Relaxed structures: Cmcm ScGe2(010) on Fm-3m Cu(111)

6 cells of ScGe2(010) on 15 of Cu(111), with [100] along [10-1]; the film is strained by −2.1% and −3.6% in the plane and +2.7% along its normal. The learned potential PET-MAD placed the film on the substrate, for up to three pairs of terminations. DFT then relaxed up to 6 Å on each side of the interface, with the rest of the substrate held and the rest of the film rigid, and the same atoms of each slab alone.

The interface (90 Cu, 48 Ge and 24 Sc atoms), relaxed in r2SCAN+rVV10:
162
Lattice="-7.5718 0 0 3.7859 -10.929 0 0 0 38.4" pbc="T T F"
Cu -2.523 -10.205 6.62
Cu 0.001 -10.205 6.62
Cu 2.524 -10.205 6.62
Cu -3.785 -8.019 6.62
Cu -1.261 -8.019 6.62
Cu 1.262 -8.019 6.62
Cu -5.047 -5.834 6.62
Cu -2.523 -5.834 6.62
Cu 0.001 -5.834 6.62
Cu -3.785 -3.648 6.62
Cu -1.261 -3.648 6.62
Cu 1.262 -3.648 6.62
Cu -5.047 -1.462 6.62
Cu -2.523 -1.462 6.62
Cu 0.001 -1.462 6.62
Cu -3.786 -9.477 8.647
Cu -1.262 -9.477 8.647
Cu 1.262 -9.477 8.647
Cu -2.524 -7.291 8.647
Cu 0 -7.291 8.647
Cu 2.524 -7.291 8.647
Cu -3.786 -5.106 8.647
Cu -1.262 -5.106 8.647
Cu 1.262 -5.106 8.647
Cu -5.048 -2.92 8.647
Cu -2.524 -2.92 8.647
Cu 0 -2.92 8.647
Cu -6.31 -0.734 8.647
Cu -3.786 -0.734 8.647
Cu -1.262 -0.734 8.647
Cu -3.781 -10.927 10.68
Cu -1.257 -10.927 10.68
Cu 1.267 -10.927 10.68
Cu -2.519 -8.741 10.68
Cu 0.005 -8.741 10.68
Cu 2.529 -8.741 10.68
Cu -3.781 -6.555 10.68
Cu -1.257 -6.555 10.68
Cu 1.267 -6.555 10.68
Cu -5.043 -4.369 10.68
Cu -2.519 -4.369 10.68
Cu 0.005 -4.369 10.68
Cu -6.305 -2.184 10.68
Cu -3.781 -2.184 10.68
Cu -1.257 -2.184 10.68
Cu -2.511 -10.217 12.739
Cu -0.004 -10.218 12.734
Cu 2.533 -10.21 12.708
Cu -3.779 -8.02 12.715
Cu -1.254 -8.025 12.735
Cu 1.27 -8.025 12.711
Cu -5.043 -5.833 12.718
Cu -2.52 -5.833 12.727
Cu 0.011 -5.836 12.726
Cu -6.292 -3.646 12.74
Cu -3.793 -3.643 12.74
Cu -1.254 -3.645 12.73
Cu -2.524 -1.464 12.73
Cu 0.014 -1.467 12.732
Cu -5.044 -1.466 12.761
Cu 1.273 -9.495 14.737
Cu -1.241 -0.737 14.745
Cu -3.761 -9.488 14.752
Cu -1.244 -9.508 14.812
Cu -5.031 -7.292 14.751
Cu -2.513 -7.315 14.775
Cu 0.033 -7.317 14.773
Cu -3.778 -5.116 14.776
Cu -1.241 -5.119 14.758
Cu 1.287 -5.116 14.781
Cu -2.519 -2.934 14.777
Cu 0.037 -2.934 14.788
Cu -6.292 -0.763 14.839
Cu -3.771 -0.765 14.821
Cu -5.033 -2.922 14.872
Cu 2.536 -8.76 16.735
Cu -1.238 -2.196 16.737
Cu -3.783 -10.921 16.819
Cu -3.763 -6.588 16.835
Cu -1.239 -6.587 16.763
Cu -2.49 -4.413 16.793
Cu 0.008 -4.408 16.821
Cu -2.495 -0.006 16.792
Cu -2.502 -8.769 16.866
Cu 0.03 -8.767 16.854
Cu 1.284 -6.578 16.852
Cu -5.027 -4.395 16.902
Cu -5.023 -0.033 16.922
Cu -3.719 -2.216 16.992
Cu -6.333 -2.204 17.054
Ge 2.654 -9.533 18.983
Ge -1.162 -9.434 18.994
Ge 0.743 -7.65 19.009
Ge -3.031 -7.613 19.003
Ge -4.94 -5.839 18.981
Ge -1.149 -5.714 18.983
Ge 0.781 -3.953 19.085
Ge -3.075 -3.947 19.081
Ge -1.143 -2.161 19.104
Ge -6.794 -0.378 19.087
Ge -3.072 -0.375 19.095
Ge -4.934 -2.163 19.155
Sc -1.146 -7.61 21.227
Sc 2.638 -7.639 21.225
Sc -4.936 -4.011 21.289
Sc -1.142 -3.986 21.289
Sc -4.936 -0.316 21.295
Sc -1.146 -0.335 21.294
Ge -3.041 -9.436 22.092
Ge 0.744 -9.438 22.092
Ge -3.04 -5.811 22.091
Ge 0.746 -5.814 22.094
Ge -6.822 -2.162 22.097
Ge -3.043 -2.161 22.093
Ge -3.04 -7.626 23.762
Ge 0.746 -7.626 23.762
Ge -3.04 -3.983 23.762
Ge 0.746 -3.983 23.762
Ge -6.826 -0.34 23.762
Ge -3.04 -0.34 23.762
Sc -1.147 -9.448 24.523
Sc 2.639 -9.448 24.523
Sc -4.933 -5.805 24.523
Sc -1.147 -5.805 24.523
Sc -4.933 -2.162 24.523
Sc -1.147 -2.162 24.523
Ge -3.037 -9.454 26.723
Ge 0.749 -9.454 26.723
Ge -3.037 -5.811 26.723
Ge 0.749 -5.811 26.723
Ge -3.037 -2.168 26.723
Ge 0.749 -2.168 26.723
Ge -1.151 -7.631 26.788
Ge 2.635 -7.631 26.788
Ge -4.937 -3.988 26.788
Ge -1.151 -3.988 26.788
Ge -4.937 -0.345 26.788
Ge -1.151 -0.345 26.788
Sc -3.043 -7.631 28.954
Sc 0.743 -7.631 28.954
Sc -3.043 -3.988 28.954
Sc 0.743 -3.988 28.954
Sc -6.829 -0.345 28.954
Sc -3.043 -0.345 28.954
Ge -1.15 -9.45 29.781
Ge 2.636 -9.45 29.781
Ge -4.936 -5.806 29.781
Ge -1.15 -5.806 29.781
Ge -4.936 -2.163 29.781
Ge -1.15 -2.163 29.781
Ge -1.149 -7.629 31.59
Ge 2.637 -7.629 31.59
Ge -4.935 -3.986 31.59
Ge -1.149 -3.986 31.59
Ge -4.935 -0.343 31.59
Ge -1.149 -0.343 31.59
Sc -3.044 -9.449 31.859
Sc 0.742 -9.449 31.859
Sc -3.044 -5.806 31.859
Sc 0.742 -5.806 31.859
Sc -3.044 -2.163 31.859
Sc 0.742 -2.163 31.859

The strained slab of Cmcm ScGe2(010) alone (48 Ge and 24 Sc atoms), relaxed in r2SCAN+rVV10:
72
Lattice="-7.5718 0 0 3.7859 -10.929 0 0 0 25.92" pbc="T T F"
Ge -1.141 -9.431 6.476
Ge 2.645 -9.432 6.48
Ge -3.034 -7.61 6.528
Ge 0.752 -7.609 6.53
Ge -4.927 -5.787 6.475
Ge -1.142 -5.786 6.481
Ge -3.034 -3.966 6.53
Ge 0.753 -3.967 6.529
Ge -4.928 -2.147 6.478
Ge -1.14 -2.145 6.478
Ge -6.819 -0.326 6.527
Ge -3.032 -0.326 6.531
Sc -4.928 -7.611 8.825
Sc -1.142 -7.611 8.825
Sc -4.927 -3.968 8.825
Sc -1.141 -3.967 8.825
Sc -4.927 -0.325 8.824
Sc -1.141 -0.325 8.826
Ge -3.034 -9.432 9.582
Ge 0.752 -9.433 9.582
Ge -3.034 -5.789 9.583
Ge 0.751 -5.789 9.583
Ge -6.819 -2.147 9.583
Ge -3.035 -2.146 9.583
Ge -3.035 -7.611 11.279
Ge 0.751 -7.611 11.279
Ge -3.035 -3.968 11.279
Ge 0.751 -3.968 11.279
Ge -6.821 -0.325 11.279
Ge -3.035 -0.325 11.279
Sc -1.142 -9.433 12.041
Sc 2.644 -9.433 12.041
Sc -4.928 -5.79 12.041
Sc -1.142 -5.79 12.041
Sc -4.928 -2.147 12.041
Sc -1.142 -2.147 12.041
Ge -3.032 -9.439 14.241
Ge 0.754 -9.439 14.241
Ge -3.032 -5.796 14.241
Ge 0.754 -5.796 14.241
Ge -6.818 -2.153 14.241
Ge -3.032 -2.153 14.241
Ge -4.932 -7.615 14.306
Ge -1.146 -7.615 14.306
Ge -4.932 -3.972 14.306
Ge -1.146 -3.972 14.306
Ge -4.932 -0.329 14.306
Ge -1.146 -0.329 14.306
Sc -3.038 -7.615 16.471
Sc 0.748 -7.615 16.471
Sc -3.038 -3.972 16.471
Sc 0.748 -3.972 16.471
Sc -6.824 -0.329 16.471
Sc -3.038 -0.329 16.471
Ge -1.145 -9.434 17.299
Ge 2.641 -9.434 17.299
Ge -4.931 -5.791 17.299
Ge -1.145 -5.791 17.299
Ge -4.931 -2.148 17.299
Ge -1.145 -2.148 17.299
Ge -4.93 -7.613 19.108
Ge -1.144 -7.613 19.108
Ge -4.93 -3.97 19.108
Ge -1.144 -3.97 19.108
Ge -4.93 -0.327 19.108
Ge -1.144 -0.327 19.108
Sc -3.039 -9.433 19.377
Sc 0.747 -9.433 19.377
Sc -3.039 -5.79 19.377
Sc 0.747 -5.79 19.377
Sc -6.824 -2.147 19.377
Sc -3.039 -2.147 19.377

The interface (90 Cu, 48 Ge and 24 Sc atoms), relaxed in r2SCAN+rVV10:
162
Lattice="-7.5718 0 0 3.7859 -10.929 0 0 0 38.4" pbc="T T F"
Cu -2.523 -10.205 6.505
Cu 0.001 -10.205 6.505
Cu 2.524 -10.205 6.505
Cu -3.785 -8.019 6.505
Cu -1.261 -8.019 6.505
Cu 1.262 -8.019 6.505
Cu -5.047 -5.834 6.505
Cu -2.523 -5.834 6.505
Cu 0.001 -5.834 6.505
Cu -3.785 -3.648 6.505
Cu -1.261 -3.648 6.505
Cu 1.262 -3.648 6.505
Cu -5.047 -1.462 6.505
Cu -2.523 -1.462 6.505
Cu 0.001 -1.462 6.505
Cu -3.786 -9.477 8.533
Cu -1.262 -9.477 8.533
Cu 1.262 -9.477 8.533
Cu -2.524 -7.291 8.533
Cu 0 -7.291 8.533
Cu 2.524 -7.291 8.533
Cu -3.786 -5.106 8.533
Cu -1.262 -5.106 8.533
Cu 1.262 -5.106 8.533
Cu -5.048 -2.92 8.533
Cu -2.524 -2.92 8.533
Cu 0 -2.92 8.533
Cu -6.31 -0.734 8.533
Cu -3.786 -0.734 8.533
Cu -1.262 -0.734 8.533
Cu -3.781 -10.927 10.565
Cu -1.257 -10.927 10.565
Cu 1.267 -10.927 10.565
Cu -2.519 -8.741 10.565
Cu 0.005 -8.741 10.565
Cu 2.529 -8.741 10.565
Cu -3.781 -6.555 10.565
Cu -1.257 -6.555 10.565
Cu 1.267 -6.555 10.565
Cu -5.043 -4.369 10.565
Cu -2.519 -4.369 10.565
Cu 0.005 -4.369 10.565
Cu -6.305 -2.184 10.565
Cu -3.781 -2.184 10.565
Cu -1.257 -2.184 10.565
Cu -2.515 -10.216 12.613
Cu 0 -10.217 12.605
Cu 2.543 -10.216 12.604
Cu -3.784 -8.021 12.626
Cu -1.25 -8.021 12.625
Cu 1.266 -8.005 12.621
Cu -5.026 -5.831 12.594
Cu -2.515 -5.846 12.616
Cu -0.005 -5.829 12.596
Cu -3.781 -3.65 12.613
Cu -6.304 -3.626 12.609
Cu -1.25 -3.647 12.613
Cu -5.031 -1.449 12.633
Cu -0.003 -1.448 12.635
Cu -2.518 -1.454 12.65
Cu -3.751 -9.507 14.635
Cu -1.263 -9.505 14.638
Cu 1.278 -9.511 14.572
Cu 1.278 -5.132 14.569
Cu -5.04 -7.258 14.687
Cu -2.51 -7.324 14.706
Cu 0.014 -7.256 14.688
Cu -3.743 -5.137 14.652
Cu -1.273 -5.13 14.655
Cu -5.036 -2.905 14.659
Cu -2.51 -2.947 14.655
Cu 0.015 -2.902 14.663
Cu -6.295 -0.768 14.72
Cu -3.759 -0.734 14.751
Cu -1.265 -0.732 14.753
Cu 0.058 -8.786 16.533
Cu 2.513 -8.788 16.532
Cu -5.065 -4.435 16.528
Cu 0.063 -4.435 16.532
Cu -3.762 -2.265 16.737
Cu -1.247 -2.265 16.738
Cu -5.039 0 16.749
Cu -2.501 -8.776 16.783
Cu -3.771 -6.6 16.821
Cu -1.236 -6.596 16.82
Cu -2.503 -4.429 16.778
Cu -7.542 -0.002 16.751
Cu -6.289 -2.261 16.97
Cu -2.507 -0.01 16.992
Cu 1.282 -6.607 17.081
Sc -4.478 -8.413 18.983
Sc -0.541 -8.411 18.98
Sc -4.481 -4.773 18.98
Sc -0.539 -4.772 18.982
Ge -2.507 -2.974 19.116
Sc -4.405 -1.13 19.074
Sc -0.614 -1.129 19.076
Ge -2.512 -10.211 19.155
Ge -2.509 -6.592 19.213
Ge 1.275 -10.245 19.656
Ge 1.276 -6.593 19.704
Ge -6.294 -2.94 19.66
Ge -2.51 -4.748 21.045
Ge -2.51 -8.427 21.055
Ge -2.508 -1.212 21.25
Ge -6.296 -1.049 21.26
Ge 1.276 -8.405 21.415
Ge 1.276 -4.779 21.418
Sc -0.621 -10.232 22.026
Sc 3.176 -10.225 22.022
Sc -4.337 -6.587 22.006
Sc -0.683 -6.594 22.005
Sc -4.398 -2.953 22.028
Sc -0.623 -2.96 22.025
Ge -2.507 -10.237 24.221
Ge 1.279 -10.237 24.221
Ge -2.507 -6.594 24.221
Ge 1.279 -6.594 24.221
Ge -6.293 -2.951 24.221
Ge -2.507 -2.951 24.221
Ge -4.407 -8.413 24.287
Ge -0.621 -8.413 24.287
Ge -4.407 -4.77 24.287
Ge -0.621 -4.77 24.287
Ge -4.407 -1.127 24.287
Ge -0.621 -1.127 24.287
Sc -2.512 -8.41 26.486
Sc 1.274 -8.41 26.486
Sc -2.512 -4.767 26.486
Sc 1.274 -4.767 26.486
Sc -6.297 -1.124 26.486
Sc -2.512 -1.124 26.486
Ge -0.619 -10.23 27.244
Ge 3.167 -10.23 27.244
Ge -4.405 -6.587 27.244
Ge -0.619 -6.587 27.244
Ge -4.405 -2.944 27.244
Ge -0.619 -2.944 27.244
Ge -4.402 -8.408 28.939
Ge -0.616 -8.408 28.939
Ge -4.402 -4.765 28.939
Ge -0.616 -4.765 28.939
Ge -4.402 -1.123 28.939
Ge -0.616 -1.123 28.939
Sc -2.508 -10.231 29.641
Sc 1.277 -10.231 29.641
Sc -2.508 -6.588 29.641
Sc 1.278 -6.588 29.641
Sc -6.294 -2.945 29.641
Sc -2.508 -2.945 29.641
Ge -0.617 -10.23 31.941
Ge 3.169 -10.23 31.941
Ge -4.403 -6.587 31.941
Ge -0.617 -6.587 31.941
Ge -4.403 -2.944 31.941
Ge -0.617 -2.944 31.941
Ge -2.508 -8.405 31.98
Ge 1.278 -8.405 31.98
Ge -2.508 -4.762 31.98
Ge 1.278 -4.762 31.98
Ge -6.294 -1.119 31.98
Ge -2.508 -1.119 31.98

The strained slab of Cmcm ScGe2(010) alone (48 Ge and 24 Sc atoms), relaxed in r2SCAN+rVV10:
72
Lattice="-7.5718 0 0 3.7859 -10.929 0 0 0 26.88" pbc="T T F"
Ge -2.51 -2.583 6.117
Ge 1.276 -6.161 6.172
Ge -2.512 -9.839 6.519
Sc -4.565 -8.122 7.15
Sc -4.286 -4.501 7.107
Sc -0.732 -4.508 7.106
Sc -4.475 -0.927 7.146
Sc -0.543 -0.926 7.149
Sc -0.454 -8.122 7.155
Ge -2.511 -6.464 7.822
Ge 1.276 -10.145 7.928
Ge -6.296 -2.865 7.919
Ge -2.51 -2.189 8.634
Ge 1.274 -5.645 8.687
Ge -2.509 -8.812 8.939
Ge 1.277 -8.261 9.518
Ge -2.511 -4.656 9.535
Ge -6.295 -0.95 9.451
Sc -0.536 -10.174 10.287
Sc 3.087 -10.171 10.287
Sc -4.277 -6.591 10.288
Sc -0.745 -6.587 10.288
Sc -4.526 -2.933 10.29
Sc -0.492 -2.942 10.282
Ge -2.503 -10.236 12.486
Ge 1.283 -10.236 12.486
Ge -2.503 -6.593 12.486
Ge 1.283 -6.593 12.486
Ge -6.289 -2.95 12.486
Ge -2.503 -2.95 12.486
Ge -4.403 -8.412 12.551
Ge -0.618 -8.412 12.551
Ge -4.403 -4.769 12.551
Ge -0.617 -4.769 12.551
Ge -4.403 -1.126 12.551
Ge -0.617 -1.126 12.551
Sc -2.508 -8.409 14.751
Sc 1.278 -8.409 14.751
Sc -2.508 -4.766 14.751
Sc 1.278 -4.766 14.751
Sc -6.294 -1.123 14.751
Sc -2.508 -1.123 14.751
Ge -0.616 -10.229 15.509
Ge 3.17 -10.229 15.509
Ge -4.402 -6.586 15.509
Ge -0.616 -6.586 15.509
Ge -4.402 -2.943 15.509
Ge -0.616 -2.943 15.509
Ge -4.398 -8.407 17.203
Ge -0.612 -8.407 17.203
Ge -4.398 -4.764 17.203
Ge -0.612 -4.764 17.203
Ge -4.398 -1.121 17.203
Ge -0.612 -1.121 17.203
Sc -2.505 -10.23 17.906
Sc 1.281 -10.23 17.906
Sc -2.505 -6.587 17.906
Sc 1.281 -6.587 17.906
Sc -6.291 -2.944 17.906
Sc -2.505 -2.944 17.906
Ge -0.614 -10.229 20.205
Ge 3.172 -10.229 20.205
Ge -2.505 -8.404 20.245
Ge 1.281 -8.404 20.245
Ge -4.399 -6.586 20.205
Ge -0.614 -6.586 20.205
Ge -2.504 -4.761 20.245
Ge 1.281 -4.761 20.245
Ge -4.399 -2.943 20.205
Ge -0.614 -2.943 20.205
Ge -6.29 -1.118 20.245
Ge -2.505 -1.118 20.245
